Relaxed structures: amorphous SiO2/HfO2 with an oxide layer of 75% Be and 25% Tl

Each slab has the added oxide between SiO2 below and HfO2 above. Learned potentials melted, quenched and relaxed it. DFT then relaxed only its middle, for up to 12 steps.

A slab (Be6Hf24O103Si24Tl2), relaxed in r2SCAN:
159
Lattice="10.5 0 0 0 10.5 0 0 0 28" pbc="T T F"
O 3.003 5.303 5.209
O 2.218 7.992 5.242
O 0.328 6.162 5.442
O 0.389 10.054 5.479
Si 1.937 6.441 5.747
O 3.007 0.001 5.772
O 3.948 2.685 5.763
O 8.006 0.011 5.9
O 5.602 4.932 5.989
O 9.13 8.247 5.968
Si 1.809 9.397 6.004
Si 4.059 4.326 6.055
O 8.254 5.712 6.207
Si 9.542 6.713 6.32
Si 9.46 9.825 6.263
Si 3.913 1.186 6.481
O 5.473 0.71 6.637
Si 6.841 5.403 6.986
Si 6.946 0.243 7.143
O 2.064 6.485 7.372
O 3.537 4.511 7.536
O 1.465 8.93 7.567
O 6.519 6.773 7.81
O 10.076 6.903 7.847
O 9.767 10.467 7.753
O 3.166 1.264 7.927
O 7.048 4.171 8.042
O 6.835 9.361 8.013
O 7.665 1.368 8.095
Si 1.074 7.456 8.207
Si 3.363 3.007 8.491
Si 9.141 1.09 8.769
Si 6.793 7.977 8.869
O 10.055 2.446 9.005
O 4.852 2.909 9.133
Si 6.275 3.687 9.43
O 2.081 3.151 9.465
O 8.173 7.914 9.738
O 1.217 7.405 9.783
O 0.13 4.894 9.933
Si 0.519 3.314 9.972
O 5.64 7.693 10.005
O 5.86 5.022 10.242
O 8.803 0.593 10.257
O 7.164 2.721 10.398
Tl 3.986 10.21 10.37
Si 0.697 6.181 10.767
O 6.211 0.217 10.851
Si 7.423 1.184 10.922
Si 5.812 6.418 11.042
O 2.177 5.711 11.274
Si 8.449 7.603 11.319
O 0.221 2.808 11.497
O 9.933 6.978 11.479
O 7.253 6.593 11.802
O 4.568 6.465 12.055
O 8.252 8.938 12.24
Si 3.248 5.607 12.484
O 7.968 1.064 12.595
O 3.651 0.481 12.745
O 8.411 3.701 12.749
Si 10.079 3.593 12.789
O 3.713 4.045 12.789
O 0.325 4.988 12.898
Tl 1.998 9.118 13.068
Si 7.61 10.039 13.22
Be 8.39 2.233 13.617
O 6.071 10.11 13.615
Be 7.543 4.492 13.831
O 2.536 6.244 13.77
Si 4.697 0.461 13.914
O 6.051 4.458 13.899
Be 1.194 5.576 14.018
O 10.02 2.634 14.127
Si 4.68 3.681 14.057
O 5.155 2.062 14.388
O 9.479 7.313 14.538
O 8.382 9.812 14.666
O 7.79 2.29 15.055
O 8.384 4.838 15.151
Si 9.546 8.751 15.168
O 4.152 10.238 15.244
Be 9.557 5.948 15.255
O 0.471 9.516 15.263
Be 9.092 3.192 15.365
O 3.861 4.084 15.407
O 0.544 5.319 15.362
Be 6.384 2.206 15.674
O 6.154 3.503 16.792
O 9.154 8.665 16.789
O 6.169 1.014 16.86
O 9.533 3.477 16.905
O 6.077 6.074 17.032
O 2.592 8.77 17.006
O 6.047 8.927 17.046
O 2.479 0.849 17.06
Hf 4.429 4.867 17.111
O 9.452 6.1 17.077
O 9.553 0.683 17.167
O 2.567 5.801 17.21
Hf 0.915 10.038 17.176
Hf 4.251 9.983 17.178
Hf 7.755 4.806 17.256
Hf 0.688 4.946 17.273
Hf 7.713 10.082 17.354
O 1.02 3.279 18.385
O 4.166 3.317 18.4
Hf 9.588 2.139 18.504
Hf 6.05 2.227 18.517
Hf 2.57 7.398 18.527
Hf 2.574 2.037 18.63
Hf 6.011 7.487 18.556
Hf 9.449 7.485 18.578
O 0.686 8.574 18.58
O 7.802 3.345 18.729
O 4.271 8.553 18.791
O 4.376 0.806 18.949
O 7.785 8.671 18.864
O 0.804 0.82 19.046
O 7.711 0.841 18.989
O 0.703 6.086 19.003
O 4.35 6.064 18.995
O 7.776 6.074 18.985
O 2.535 1.969 20.679
O 6.032 1.97 20.675
O 9.533 1.971 20.676
O 2.536 7.217 20.663
O 6.039 7.22 20.661
O 9.542 7.217 20.66
O 2.539 4.687 20.862
O 6.037 4.69 20.854
O 9.537 4.69 20.86
O 2.537 9.942 20.866
O 6.036 9.944 20.87
O 9.539 9.944 20.864
Hf 0.789 5.805 21.142
Hf 4.287 5.806 21.141
Hf 7.788 5.808 21.14
Hf 0.787 0.558 21.158
Hf 4.286 0.559 21.162
Hf 7.788 0.559 21.159
Hf 9.539 8.466 22.248
Hf 2.538 3.222 22.261
Hf 6.037 3.226 22.256
Hf 9.535 3.223 22.258
Hf 2.537 8.466 22.25
Hf 6.038 8.468 22.252
O 0.783 1.924 22.633
O 4.288 1.927 22.636
O 7.785 1.929 22.631
O 0.787 7.169 22.618
O 4.291 7.174 22.613
O 7.79 7.175 22.613
O 0.787 4.367 22.676
O 4.288 4.372 22.676
O 7.784 4.373 22.674
O 0.787 9.611 22.68
O 4.284 9.614 22.685
O 7.79 9.615 22.68

A slab (Be6Hf24O103Si24Tl2), relaxed in r2SCAN:
159
Lattice="10.5 0 0 0 10.5 0 0 0 28" pbc="T T F"
O 2.867 2.865 5.538
O 5.545 3.432 5.504
O 0.218 3.483 5.499
O 0.972 0.906 5.636
O 7.656 1.917 5.573
O 0.403 8.743 5.693
O 8.999 10.304 5.693
O 10.279 6.094 5.81
O 8.203 4.44 5.909
Si 1.363 2.436 6.027
Si 7.058 3.302 6.121
O 2.228 7.192 6.223
Si 0.024 10.211 6.214
Si 9.795 4.607 6.26
Si 7.805 0.562 6.438
Si 4.264 2.882 6.384
Si 0.621 7.326 6.433
O 6.435 10.212 6.434
O 4.045 9.175 6.683
O 4.459 1.349 6.913
Si 3.308 7.849 7.231
Si 5.028 10.358 7.216
O 4.31 6.599 7.521
O 1.403 2.57 7.648
O 4.238 3.925 7.641
O 6.815 3.069 7.692
O 10.083 4.404 7.872
O 0.079 10.281 7.852
O 8.265 0.832 7.983
O 0.199 7.421 8.018
O 2.075 5.135 8.053
Si 3.682 5.298 8.275
Si 1.043 3.939 8.448
O 2.537 8.238 8.62
O 5.268 10.115 8.795
Si 9.358 0.05 8.904
Si 6.696 3.431 9.252
Si 1.169 7.731 9.294
O 6.905 5.013 9.624
O 8.615 9.284 9.576
O 5.237 2.886 9.737
O 3.818 5.41 9.905
O 1.29 3.517 9.971
O 9.89 1.055 10.077
O 7.718 2.628 10.231
O 1.505 6.525 10.334
O 0.852 8.912 10.345
Si 5.037 9.784 10.353
O 6.182 8.706 10.644
O 3.583 9.215 10.746
O 8.213 7.061 10.864
Si 7.803 8.663 10.869
O 1.784 0.604 11.038
Si 7.326 5.718 11.059
Si 2.818 5.945 11.096
O 5.17 0.663 11.21
Si 4.92 2.259 11.179
Si 2.091 9.517 11.273
Si 0.286 1.107 11.396
Si 1.941 3.314 11.44
O 3.397 2.612 11.585
Si 7.661 2.963 11.836
O 8.107 4.543 11.93
O 6.034 6.135 11.883
O 2.164 4.778 12.047
O 0.679 2.538 12.166
O 6.04 2.842 12.241
O 3.607 6.843 12.156
O 8.058 9.461 12.205
O 10.237 0.231 12.656
O 8.524 1.907 12.661
O 1.873 9.139 12.809
Be 8.555 0.123 13.02
Si 4.978 6.558 13.027
Be 0.843 9.97 13.5
O 5.394 7.851 13.887
O 4.823 5.301 14.015
Tl 10.433 5.329 14.123
Tl 5.41 1.112 14.332
Hf 9.956 1.892 14.486
O 8.413 0.304 14.613
O 0.812 0.205 14.797
O 8.764 3.444 14.902
O 1.13 3.035 15.072
Be 5.398 8.312 15.295
Be 5.159 5.255 15.445
Be 1.562 10.492 16.027
O 6.648 8.701 16.207
O 4.208 2.355 16.307
O 6.534 5.301 16.288
O 4.206 8.295 16.314
O 9.533 1.559 16.52
O 6.874 1.861 16.49
Hf 2.445 3.407 16.53
O 3.972 5.318 16.492
O 1.472 5.434 16.505
Hf 7.986 0.032 16.61
O 9.122 5.483 16.627
O 9.168 8.696 16.622
Hf 7.941 3.619 16.705
O 1.71 9.13 16.845
O 1.871 1.225 16.976
Hf 2.6 7.093 16.955
Hf 7.877 7.09 16.96
Hf 5.259 1.906 17.944
Be 2.331 0.031 17.976
O 6.302 0.008 17.994
Hf 5.214 8.831 18.047
O 1.127 3.489 18.102
Hf 0.038 5.279 18.065
Hf 0.122 1.698 18.203
O 6.391 3.603 18.244
Hf 5.19 5.209 18.151
Hf 10.492 8.834 18.182
O 1.076 7.088 18.319
O 6.331 7.057 18.266
O 9.124 3.523 18.43
O 9.047 0.034 18.487
O 3.785 10.445 18.488
O 3.834 3.572 18.552
O 3.764 7.021 18.561
O 9.053 7.071 18.605
O 1.06 10.476 18.865
O 4.95 1.781 20.212
O 10.201 1.782 20.214
O 4.953 5.283 20.214
O 10.203 5.283 20.215
O 4.952 8.781 20.215
O 10.202 8.781 20.214
O 2.423 1.78 20.408
O 7.674 1.779 20.408
O 2.423 5.278 20.409
O 7.674 5.278 20.41
O 2.424 8.777 20.41
O 7.673 8.779 20.41
Hf 3.537 0.029 20.697
Hf 8.787 0.029 20.696
Hf 3.537 3.528 20.697
Hf 8.789 3.528 20.698
Hf 3.538 7.028 20.699
Hf 8.788 7.03 20.698
Hf 0.952 1.777 21.798
Hf 6.201 1.777 21.798
Hf 0.952 5.277 21.8
Hf 6.202 5.277 21.799
Hf 0.952 8.776 21.799
Hf 6.202 8.777 21.798
O 2.097 0.027 22.22
O 4.905 0.032 22.17
O 7.347 0.027 22.22
O 10.156 0.031 22.171
O 2.098 3.527 22.223
O 4.906 3.531 22.169
O 7.348 3.527 22.222
O 10.155 3.531 22.172
O 2.096 7.025 22.222
O 4.905 7.031 22.173
O 7.346 7.027 22.221
O 10.155 7.033 22.174

A slab (Be6Hf24O103Si24Tl2), relaxed in r2SCAN:
159
Lattice="10.5 0 0 0 10.5 0 0 0 28" pbc="T T F"
O 1.528 5.65 5.278
O 10.086 7.745 5.377
O 4.692 8.739 5.419
O 2.846 0.21 5.526
O 2.357 2.89 5.479
O 7.409 8.107 5.465
O 0.362 1.265 5.553
O 3.949 4.829 5.903
O 2.122 8.178 5.898
O 8.904 10.155 5.947
Si 1.901 1.433 6.041
Si 2.369 4.428 6.033
Si 0.961 7.053 5.959
Si 8.849 8.543 6.098
Si 3.306 9.261 6.125
O 8.444 2.309 6.178
O 6.804 4.389 6.191
Si 5.981 8.136 6.229
Si 9.491 1.085 6.398
Si 5.364 5.053 6.672
O 5.612 6.641 6.712
Si 8.04 3.655 7.002
O 9.398 4.539 7.254
O 1.598 4.3 7.488
O 0.579 6.617 7.476
O 6.166 9.104 7.537
O 1.927 1.31 7.674
O 8.875 8.168 7.673
O 3.611 9.394 7.725
O 9.86 1.13 7.986
Si 0.256 5.11 7.992
O 5.057 4.369 8.103
O 7.438 3.297 8.479
Si 4.966 9.235 8.616
Si 0.757 1.27 8.79
Si 6.117 3.893 9.242
Si 8.735 8.409 9.214
O 5.135 0.103 9.447
O 10.324 5.389 9.503
O 7.69 7.256 9.582
O 5.127 7.896 9.613
O 8.137 9.897 9.574
O 0.641 2.606 9.733
O 0.842 0.055 9.898
O 10.171 8.257 9.929
O 6.179 5.266 10.134
O 5.686 2.638 10.16
Si 6.285 6.902 10.25
Si 5.368 1.129 10.66
O 8.959 1.713 10.839
Si 8.344 0.252 10.93
Si 0.322 9.372 10.931
Si 10.257 2.656 11.117
Si 10.221 5.529 11.114
O 6.767 0.464 11.48
O 9.609 4.069 11.501
O 1.193 5.743 11.645
O 4.211 1.203 11.703
O 9.144 6.551 11.839
O 6.515 7.165 11.843
O 9.41 9.858 11.797
O 1.306 8.858 12.018
O 0.681 2.235 12.369
Si 7.822 6.769 12.753
Be 1.782 5.694 12.982
Be 6.66 0.163 13.069
Be 4.177 1.184 13.208
Tl 4.773 4.714 13.321
O 7.471 5.359 13.528
Be 1.277 8.586 13.544
Si 1.441 2.648 13.744
O 7.975 0.137 13.835
O 2.769 1.662 13.81
Be 8.981 9.373 13.808
O 5.469 0.583 13.878
O 1.764 4.281 13.854
O 7.988 7.943 13.885
O 1.903 6.906 13.976
O 10.372 8.969 14.43
O 2.459 9.324 14.367
O 5.161 7.592 14.501
O 5.204 2.964 14.874
Si 8.087 4.801 14.952
O 9.7 4.952 15.017
O 0.637 2.142 15.069
O 7.932 3.185 15.09
Hf 6.905 1.353 15.33
Hf 3.484 7.856 15.409
Hf 2.238 0.464 15.539
Hf 1.077 5.645 15.51
Hf 6.717 7.823 15.729
Be 0.318 8.774 15.918
O 7.404 5.843 16.045
O 6.917 9.761 16.1
Si 4.554 2.699 16.349
O 3.012 6.049 16.277
O 3.127 1.95 16.465
O 3.605 9.633 16.525
O 0.63 7.37 16.581
Hf 9.702 2.967 16.658
O 0.804 10.095 16.691
O 8.421 1.216 16.843
O 5.626 1.547 16.853
O 5.118 7.551 17.134
O 4.602 4.035 17.238
O 0.728 4.704 17.16
O 8.441 4.073 17.642
O 7.949 7.922 17.564
Hf 7.817 9.94 17.94
O 0.364 2.204 18
Hf 4.254 5.787 18.109
Hf 7.948 5.92 18.258
Hf 4.165 9.133 18.384
Hf 1.126 6.275 18.49
O 2.914 7.565 18.526
Hf 0.817 0.477 18.576
Tl 6.348 2.576 18.949
O 6.083 9.903 18.915
O 2.62 5.06 19.034
O 6.136 5.439 18.951
O 9.752 5.822 19.048
O 9.593 10.098 18.98
O 2.694 10.332 19.014
O 0.912 1.156 20.661
O 4.413 1.155 20.663
O 7.915 1.157 20.662
O 0.915 6.404 20.66
O 4.414 6.405 20.657
O 7.913 6.407 20.66
O 0.918 3.878 20.856
O 4.416 3.878 20.857
O 7.915 3.88 20.855
O 0.92 9.129 20.858
O 4.416 9.128 20.858
O 7.916 9.13 20.857
Hf 2.666 4.993 21.144
Hf 6.166 4.993 21.143
Hf 9.666 4.993 21.142
Hf 2.668 10.243 21.148
Hf 6.166 10.244 21.147
Hf 9.668 10.243 21.145
Hf 0.916 2.407 22.245
Hf 4.416 2.408 22.247
Hf 7.916 2.408 22.245
Hf 0.917 7.657 22.244
Hf 4.416 7.655 22.244
Hf 7.915 7.657 22.244
O 2.664 1.115 22.617
O 6.166 1.115 22.617
O 9.666 1.111 22.617
O 2.668 6.364 22.614
O 6.164 6.364 22.614
O 9.665 6.361 22.615
O 2.666 3.556 22.674
O 6.167 3.555 22.671
O 9.666 3.553 22.668
O 2.667 8.805 22.676
O 6.166 8.805 22.673
O 9.667 8.801 22.668

A slab (Be6Hf24O103Si24Tl2), relaxed in r2SCAN:
159
Lattice="10.5 0 0 0 10.5 0 0 0 28" pbc="T T F"
O 2.196 9.582 5.228
O 3.457 1.497 5.367
O 4.907 9.695 5.386
O 2.229 6.995 5.513
O 3.56 4.339 5.61
O 10.252 8.343 5.743
Si 3.481 10.419 5.798
Si 1.383 8.343 5.947
O 7.583 8.795 5.998
Si 3.714 2.834 6.297
Si 2.72 5.62 6.277
O 10.402 2.577 6.508
Si 6.082 9.27 6.463
O 9.355 0.16 6.583
O 1.267 4.969 6.598
Si 9.071 9.065 6.654
O 5.261 2.635 6.817
O 6.335 0.138 7.278
Si 0.986 3.529 7.272
O 5.471 8.047 7.327
Si 9.438 1.567 7.364
O 2.467 2.821 7.394
O 3.37 10.364 7.439
O 7.912 2.169 7.517
O 3.667 6.087 7.523
Si 6.341 1.71 7.634
O 1.453 8.596 7.553
O 9.073 8.654 8.243
Si 4.519 7.212 8.336
Si 2.511 9.425 8.457
O 0.241 3.894 8.645
O 10.253 1.353 8.758
O 9.43 6.233 8.983
O 3.45 8.221 9.047
O 5.945 1.972 9.169
O 5.417 6.568 9.487
Si 9.138 7.7 9.548
O 1.774 10.322 9.557
Si 9.987 4.88 9.67
Si 0.645 0.894 10.027
O 7.69 7.745 10.235
O 8.79 4.071 10.399
Tl 3.138 4.681 10.63
O 1.397 2.18 10.724
Si 6.285 7.171 10.737
O 10.287 7.889 10.679
Si 6.072 1.915 10.773
O 0.59 5.383 10.752
O 5.179 0.594 11.127
O 10.217 0.288 11.21
O 7.643 1.871 11.253
O 5.512 3.359 11.344
O 5.564 8.433 11.414
Si 8.54 3.166 11.739
O 6.405 5.915 11.712
Si 0.382 6.726 11.715
Si 4.894 9.762 12.027
O 1.942 7.071 12.125
O 3.33 9.366 12.23
Si 1.11 2.602 12.299
O 9.999 2.908 12.39
Si 6.092 4.484 12.425
Si 0.027 0.024 12.801
O 7.577 3.926 12.813
O 2.157 3.655 12.86
O 9.931 6.334 12.894
O 0.798 9.138 12.918
Si 2.238 8.427 12.994
O 1.232 1.185 13.176
O 5.54 10.134 13.452
O 5.061 4.819 13.599
O 9.354 0.148 13.841
O 4.553 2.214 13.755
Be 9.235 6.02 14.214
Si 4.935 0.809 14.431
Hf 3.602 3.807 14.603
O 2.525 8.179 14.565
Be 2.025 1.077 14.721
O 3.446 0.273 14.867
O 9.287 4.604 14.882
Tl 6.303 7.669 14.925
O 8.627 7.102 15.075
O 2.298 5.238 15.198
O 2.075 2.539 15.354
O 6.053 1.034 15.542
Be 2.681 9.56 15.547
O 1.226 0.057 15.625
O 9.449 2.373 15.745
Be 8.436 3.533 15.652
Hf 0.537 4.13 15.784
Hf 9.755 0.424 15.855
Hf 2.108 7.012 16.425
O 0.346 5.979 16.53
O 4.182 3.479 16.686
O 7.305 3.626 16.72
O 8.657 9.518 16.666
O 3.31 8.841 16.799
Hf 9.232 7.374 16.926
O 0.599 8.359 17.062
Hf 5.972 2.079 17.257
O 7.122 7.805 17.34
Hf 2.548 2.108 17.502
O 0.717 3.149 17.488
O 4.32 0.963 17.706
O 3.189 6.092 17.738
O 10.111 0.804 17.95
O 7.109 0.846 18.192
Be 10.057 2.356 18.213
O 8.773 5.904 18.158
Be 6.087 7.253 18.285
Hf 7.551 9.508 18.479
O 2.123 0.477 18.594
Hf 7.637 4.478 18.64
Hf 4.181 4.667 18.643
O 5.883 5.812 18.636
Hf 3.783 9.684 18.567
Hf 0.578 9.636 18.658
O 2.75 3.244 19.048
O 5.773 3.26 19.01
O 5.622 8.611 19.025
O 9.063 3.107 19.086
O 9.285 8.615 19.07
O 2.248 8.511 19.173
O 0.517 9.729 20.742
O 4.014 9.728 20.742
O 7.516 9.729 20.744
O 0.518 4.481 20.76
O 4.017 4.479 20.761
O 7.519 4.481 20.76
O 0.518 7.202 20.943
O 4.019 7.203 20.945
O 7.518 7.202 20.944
O 0.519 1.958 20.951
O 4.022 1.955 20.95
O 7.521 1.957 20.952
Hf 2.271 3.072 21.247
Hf 5.77 3.071 21.247
Hf 9.269 3.073 21.246
Hf 2.269 8.32 21.227
Hf 5.769 8.319 21.226
Hf 9.269 8.318 21.227
Hf 0.52 0.483 22.33
Hf 4.02 0.481 22.33
Hf 7.521 0.483 22.331
Hf 0.518 5.739 22.34
Hf 4.018 5.74 22.34
Hf 7.518 5.739 22.341
O 2.267 4.447 22.715
O 5.768 4.448 22.715
O 9.267 4.447 22.716
O 2.27 9.694 22.695
O 5.767 9.694 22.694
O 9.272 9.692 22.695
O 2.27 1.633 22.766
O 5.772 1.632 22.769
O 9.27 1.631 22.768
O 2.268 6.889 22.76
O 5.768 6.889 22.762
O 9.268 6.888 22.762

A slab (Be6Hf24O103Si24Tl2), relaxed in r2SCAN:
159
Lattice="10.5 0 0 0 10.5 0 0 0 28" pbc="T T F"
O 2.8 1.732 5.273
O 3.78 4.45 5.367
O 2.109 9.531 5.506
O 5.702 6.305 5.622
O 2.849 6.98 5.698
Si 4.111 5.93 6.017
Si 3.501 2.99 6.056
O 8.087 7.658 6.092
Si 2.239 0.499 6.204
Si 1.842 8.138 6.347
O 0.204 7.961 6.404
O 4.866 2.257 6.546
O 8.111 5.045 6.494
Si 7.133 6.383 6.494
O 0.777 1.049 6.631
O 9.102 10.183 6.609
O 8.94 2.442 6.919
Si 9.228 8.556 6.861
Si 9.775 1.052 7.218
O 2.535 3.349 7.32
O 3.264 0.193 7.485
Si 8.142 3.76 7.519
O 4.159 5.885 7.641
O 6.579 3.515 7.797
O 2.259 8.384 7.916
Si 5.511 2.351 8.02
O 6.653 6.576 8.036
O 4.837 8.443 8.05
Si 3.508 9.333 8.379
Si 5.133 6.892 8.484
O 8.918 8.432 8.452
O 6.283 1.079 8.666
O 9.939 0.973 8.838
Si 2.794 3.078 8.889
O 8.663 4.085 9.03
O 4.367 2.756 9.089
O 1.698 2.114 9.443
O 2.842 4.426 9.889
O 3.554 9.783 9.888
O 4.685 6.434 9.982
Si 8.462 8.728 9.997
Si 0.348 1.501 10.07
O 7.911 10.237 10.127
Si 6.796 0.865 10.182
Si 8.576 3.397 10.489
O 7.213 7.816 10.525
O 7.415 2.268 10.682
O 9.999 2.698 10.826
Si 3.948 5.207 10.793
O 0.793 0.299 10.963
O 5.566 0.479 11.176
O 9.592 8.553 11.153
Si 4.348 9.887 11.292
O 5.253 4.319 11.35
O 8.051 4.623 11.418
O 4.917 8.426 11.675
Si 6.412 7.859 11.958
Be 1.735 10.241 11.984
Si 6.603 4.803 12.139
O 3.164 5.751 12.132
O 3.229 10.308 12.324
O 6.421 6.345 12.537
Si 9.987 9.172 12.613
O 9.245 0.206 12.837
O 1.068 9.148 12.833
O 6.945 8.832 13.098
O 3.57 2.172 13.217
O 0.914 1.59 13.379
O 6.779 3.819 13.452
O 1.873 4.037 13.732
Si 2.995 5.235 13.676
Si 9.85 1.44 13.775
O 9.15 2.863 13.816
Hf 5.399 2.35 13.898
O 9.361 8.442 13.918
Si 2.174 2.444 13.961
O 4.431 4.751 14.217
O 6.564 0.807 14.29
Tl 10.168 5.911 14.28
Tl 2.981 9.004 14.435
Be 7.998 3.559 14.478
Hf 7.867 9.75 14.561
O 2.408 6.349 14.748
O 9.49 0.739 15.227
O 2.272 1.95 15.485
Be 4.948 5.454 15.491
O 6.145 6.397 15.627
O 5.178 2.571 15.751
O 7.776 4.15 15.886
Be 7.416 5.615 15.884
O 7.537 8.736 16.256
O 0.936 4.65 16.63
Be 6.732 7.408 16.73
O 4.081 5.248 16.772
Hf 2.198 6.153 16.835
O 0.806 10.199 16.918
O 4.271 10.363 16.878
O 8.053 6.297 17.128
O 7.685 0.652 17.154
Hf 2.509 1.008 17.193
Hf 9.726 1.179 17.247
Hf 5.758 1.372 17.216
O 0.428 7.148 17.223
Be 9.454 6.761 17.851
O 0.993 2.074 17.991
O 3.855 2.248 18.044
O 9.201 2.986 18.006
O 2.732 7.87 17.961
O 5.997 8.051 18.037
O 6.269 3.008 18.206
Hf 7.75 4.422 18.198
Hf 7.673 9.368 18.307
Hf 0.556 3.957 18.4
Hf 4.43 4.136 18.415
Hf 0.741 8.861 18.376
Hf 4.297 9.058 18.45
O 9.261 8.13 18.595
O 2.441 5.037 18.791
O 5.918 0.005 18.918
O 9.524 0.039 18.862
O 6.012 5.336 18.921
O 9.558 5.385 18.871
O 2.507 10.28 18.921
O 0.741 4.056 20.532
O 4.242 4.055 20.528
O 7.742 4.054 20.53
O 0.74 9.306 20.528
O 4.242 9.304 20.529
O 7.741 9.305 20.53
O 0.741 1.332 20.726
O 4.242 1.331 20.725
O 7.742 1.332 20.727
O 0.743 6.583 20.723
O 4.242 6.582 20.727
O 7.743 6.581 20.726
Hf 2.491 0.219 21.011
Hf 5.992 0.219 21.013
Hf 9.491 0.22 21.013
Hf 2.491 5.47 21.014
Hf 5.992 5.469 21.014
Hf 9.492 5.469 21.014
Hf 0.742 2.805 22.114
Hf 4.242 2.805 22.112
Hf 7.742 2.806 22.114
Hf 0.742 8.054 22.112
Hf 4.242 8.055 22.113
Hf 7.743 8.054 22.113
O 2.491 1.659 22.537
O 5.992 1.659 22.538
O 9.492 1.66 22.539
O 2.495 4.099 22.486
O 5.988 4.1 22.487
O 9.489 4.101 22.488
O 2.491 6.909 22.538
O 5.993 6.909 22.538
O 9.494 6.909 22.539
O 2.49 9.35 22.484
O 5.991 9.349 22.487
O 9.49 9.349 22.486

A slab (Be6Hf24O103Si24Tl2), relaxed in r2SCAN:
159
Lattice="10.5 0 0 0 10.5 0 0 0 28" pbc="T T F"
O 2.996 5.014 5.127
O 5.366 3.873 5.528
O 5.246 6.572 5.468
Si 4.455 5.193 5.83
O 0.257 4.085 6.092
O 7.318 8.254 6.063
Si 1.819 4.564 6.195
O 7.016 1.911 6.267
O 10.146 8.079 6.417
O 3.101 0.407 6.648
Si 5.887 7.631 6.553
O 2.465 3.141 6.716
Si 5.922 2.995 6.788
O 4.772 8.794 6.806
O 1.563 6.036 6.858
Si 8.675 8.676 6.9
O 8.685 10.321 6.949
O 2.119 8.527 7.234
Si 8.118 1.306 7.301
Si 0.922 7.451 7.297
Si 3.167 1.871 7.396
O 9.255 2.443 7.412
Si 3.418 9.474 7.381
O 4.739 2.2 7.544
Si 10.026 3.853 7.545
O 4.248 5.209 7.488
O 6.521 4.073 7.879
O 9.201 5.213 7.945
O 6.17 6.789 7.926
O 8.483 7.932 8.326
Si 5.619 5.339 8.398
O 7.323 1.287 8.715
O 0.644 3.569 8.699
Si 9.276 6.598 8.844
O 0.328 7.123 8.791
O 2.486 1.594 8.852
O 3.622 9.763 8.984
Si 2.827 0.374 9.859
O 2.639 4.91 9.903
O 9.441 0.553 9.971
O 5.251 5.244 9.965
Si 1.245 4.092 10.133
Si 7.886 1.013 10.243
O 8.686 6.373 10.328
O 1.441 10.131 10.265
Tl 5.585 8.409 10.382
O 3.914 0.749 10.922
Si 3.92 5.014 10.894
O 0.271 5.074 10.979
Si 0.016 10.363 10.966
O 7.096 10.357 10.998
O 1.604 2.869 11.143
O 7.868 2.332 11.227
Si 9.451 5.755 11.636
O 9.92 9.006 11.622
O 3.969 3.67 11.815
O 3.83 6.298 11.877
O 0.319 0.879 12.18
O 8.528 4.624 12.287
Be 4.26 0.669 12.357
Si 2.625 2.91 12.411
Be 6.805 9.948 12.467
Si 8.058 3.125 12.642
O 9.692 6.896 12.78
O 7.383 8.376 12.762
Si 9.017 8.59 12.953
O 5.386 10.364 12.977
O 3.046 1.457 13.08
O 8.745 10.375 13.401
Si 9.937 0.99 13.513
Si 3.716 6.676 13.473
O 9.217 2.434 13.576
O 6.731 3.292 13.558
O 2.026 3.72 13.666
O 4.779 7.867 13.754
O 2.184 6.921 13.904
Be 6.441 7.771 14.089
O 4.223 5.367 14.34
Be 5.007 9.506 14.257
Be 2.384 0.97 14.443
O 0.693 0.815 14.636
O 9.448 8.457 14.599
O 6.935 6.357 14.782
Hf 0.43 7.077 14.893
Hf 6.049 4.511 14.953
O 6.44 9.159 14.96
O 3.73 10.219 15.07
Hf 2.918 3.99 15.453
O 2.941 1.922 15.621
O 9.829 5.68 15.636
Be 0.151 0.797 16.084
Si 4.126 0.885 16.146
O 4.71 3.713 16.137
Hf 7.967 9.416 16.173
O 9.143 0.611 16.272
O 5.713 1.085 16.361
Hf 8.158 6.252 16.523
O 1.257 7.773 16.511
O 7.111 4.49 16.721
O 1.734 4.578 16.859
O 6.777 7.79 17.031
O 9.21 8.039 17.156
Tl 3.806 7.983 17.279
O 0.741 1.007 17.452
O 3.779 0.635 17.73
O 7.58 10.219 18.027
Hf 9.213 1.01 18.343
Hf 0.463 8.046 18.32
Hf 5.911 0.918 18.4
O 7.585 2.297 18.449
O 8.01 5.967 18.579
Hf 1.067 4.149 18.674
O 2.028 9.228 18.727
Hf 6.804 4.184 18.758
Hf 2.143 0.734 18.871
O 10.095 2.81 19.035
O 0.366 6.132 19.038
Hf 6.868 7.666 18.967
O 2.273 2.72 19.059
O 5.266 2.776 19.096
O 5.555 6.135 19.101
O 5.429 9.521 19.133
O 10.003 9.754 19.109
O 3.435 0.897 20.698
O 8.686 0.897 20.688
O 3.436 4.375 20.697
O 8.687 4.374 20.689
O 3.449 7.885 20.693
O 8.7 7.886 20.684
O 0.716 0.888 20.894
O 5.964 0.887 20.893
O 0.717 4.381 20.894
O 5.965 4.381 20.893
O 0.727 7.884 20.884
O 5.975 7.885 20.881
Hf 4.848 2.635 21.184
Hf 10.1 2.633 21.177
Hf 4.86 6.133 21.175
Hf 10.113 6.132 21.171
Hf 4.86 9.635 21.177
Hf 10.112 9.634 21.169
Hf 2.19 0.885 22.285
Hf 7.443 0.886 22.276
Hf 2.192 4.38 22.284
Hf 7.443 4.38 22.277
Hf 2.198 7.883 22.278
Hf 7.449 7.884 22.269
O 3.494 6.133 22.648
O 8.744 6.133 22.639
O 3.494 9.636 22.649
O 8.745 9.637 22.638
O 1.042 2.633 22.707
O 3.486 2.636 22.666
O 6.295 2.635 22.706
O 8.737 2.635 22.657
O 1.053 6.137 22.702
O 6.304 6.138 22.697
O 1.052 9.631 22.7
O 6.306 9.632 22.699
